Relaxed surfaces of SiSc4Te4 (I4/m)

Miller indices refer to the conventional cell with roughly a = 9.0 Å, c = 5.8 Å. A slab's termination, or an adsorbate's site, needn't be the most stable one. Unless it was free, the lattice is the bulk crystal's, which may come from another functional.

A (001) slab with H added as an adsorbate (1 H, 12 Sc, 3 Si and 12 Te atoms), relaxed in RPBE with the first 18 atoms held:
28
Lattice="9.2228 0 0 0 9.2228 0 0 0 20.8945" pbc="T T F"
Si 0 0 5.968
Te 5.521 1.788 6.138
Te 1.788 3.702 6.138
Te 7.435 5.521 6.138
Te 3.702 7.435 6.138
Sc 2.511 0.866 6.335
Sc 8.357 2.511 6.335
Sc 0.866 6.712 6.335
Sc 6.712 8.357 6.335
Te 2.74 0.885 9.197
Sc 5.447 2.072 9.197
Te 8.338 2.74 9.197
Sc 2.072 3.776 9.197
Si 4.611 4.611 9.197
Sc 7.151 5.447 9.197
Te 0.885 6.483 9.197
Sc 3.776 7.151 9.197
Te 6.483 8.338 9.197
H 3.704 5.067 10.411
Sc 2.449 0.895 12.057
Sc 8.3 2.515 12.059
Sc 0.825 6.728 12.057
Sc 6.657 8.367 12.053
Te 5.467 1.82 12.225
Te 7.383 5.526 12.23
Te 1.715 3.715 12.29
Te 3.66 7.487 12.288
Si 9.168 0.007 12.416

A (001) slab with H added as an adsorbate (1 H, 12 Sc, 3 Si and 12 Te atoms), relaxed in RPBE with the first 18 atoms held:
28
Lattice="9.2228 0 0 0 9.2228 0 0 0 20.8945" pbc="T T F"
Si 0 0 5.968
Te 5.521 1.788 6.138
Te 1.788 3.702 6.138
Te 7.435 5.521 6.138
Te 3.702 7.435 6.138
Sc 2.511 0.866 6.335
Sc 8.357 2.511 6.335
Sc 0.866 6.712 6.335
Sc 6.712 8.357 6.335
Te 2.74 0.885 9.197
Sc 5.447 2.072 9.197
Te 8.338 2.74 9.197
Sc 2.072 3.776 9.197
Si 4.611 4.611 9.197
Sc 7.151 5.447 9.197
Te 0.885 6.483 9.197
Sc 3.776 7.151 9.197
Te 6.483 8.338 9.197
H 4.611 4.611 10.737
Sc 2.503 0.879 12.057
Sc 8.344 2.503 12.057
Sc 0.879 6.72 12.057
Sc 6.72 8.344 12.057
Te 5.515 1.774 12.252
Te 1.774 3.708 12.252
Te 7.449 5.515 12.252
Te 3.708 7.449 12.252
Si 0 0 12.419

A (001) slab with N added as an adsorbate (1 N, 12 Sc, 3 Si and 12 Te atoms), relaxed in RPBE with the first 18 atoms held:
28
Lattice="9.2228 0 0 0 9.2228 0 0 0 20.8945" pbc="T T F"
Si 0 0 5.968
Te 5.521 1.788 6.138
Te 1.788 3.702 6.138
Te 7.435 5.521 6.138
Te 3.702 7.435 6.138
Sc 2.511 0.866 6.335
Sc 8.357 2.511 6.335
Sc 0.866 6.712 6.335
Sc 6.712 8.357 6.335
Te 2.74 0.885 9.197
Sc 5.447 2.072 9.197
Te 8.338 2.74 9.197
Sc 2.072 3.776 9.197
Si 4.611 4.611 9.197
Sc 7.151 5.447 9.197
Te 0.885 6.483 9.197
Sc 3.776 7.151 9.197
Te 6.483 8.338 9.197
Sc 2.877 0.993 12.026
Sc 8.362 2.832 12.007
Sc 0.761 6.624 12.105
Sc 6.86 8.373 12.109
Te 7.188 5.405 12.165
Te 3.664 7.454 12.247
Te 5.648 1.786 12.338
Te 1.87 3.765 12.294
Si 0.256 0.398 12.465
N 8.752 8.071 12.723

A (001) slab (12 Sc, 3 Si and 12 Te atoms), relaxed in RPBE with the first 18 atoms held:
27
Lattice="9.2228 0 0 0 9.2228 0 0 0 20.8945" pbc="T T F"
Si 0 0 5.968
Te 5.521 1.788 6.138
Te 1.788 3.702 6.138
Te 7.435 5.521 6.138
Te 3.702 7.435 6.138
Sc 2.511 0.866 6.335
Sc 8.357 2.511 6.335
Sc 0.866 6.712 6.335
Sc 6.712 8.357 6.335
Te 2.74 0.885 9.197
Sc 5.447 2.072 9.197
Te 8.338 2.74 9.197
Sc 2.072 3.776 9.197
Si 4.611 4.611 9.197
Sc 7.151 5.447 9.197
Te 0.885 6.483 9.197
Sc 3.776 7.151 9.197
Te 6.483 8.338 9.197
Sc 2.508 0.861 12.058
Sc 8.354 2.506 12.059
Sc 0.864 6.708 12.059
Sc 6.707 8.351 12.059
Te 5.517 1.785 12.253
Te 1.788 3.7 12.254
Te 7.432 5.512 12.252
Te 3.704 7.43 12.254
Si 9.221 9.217 12.428
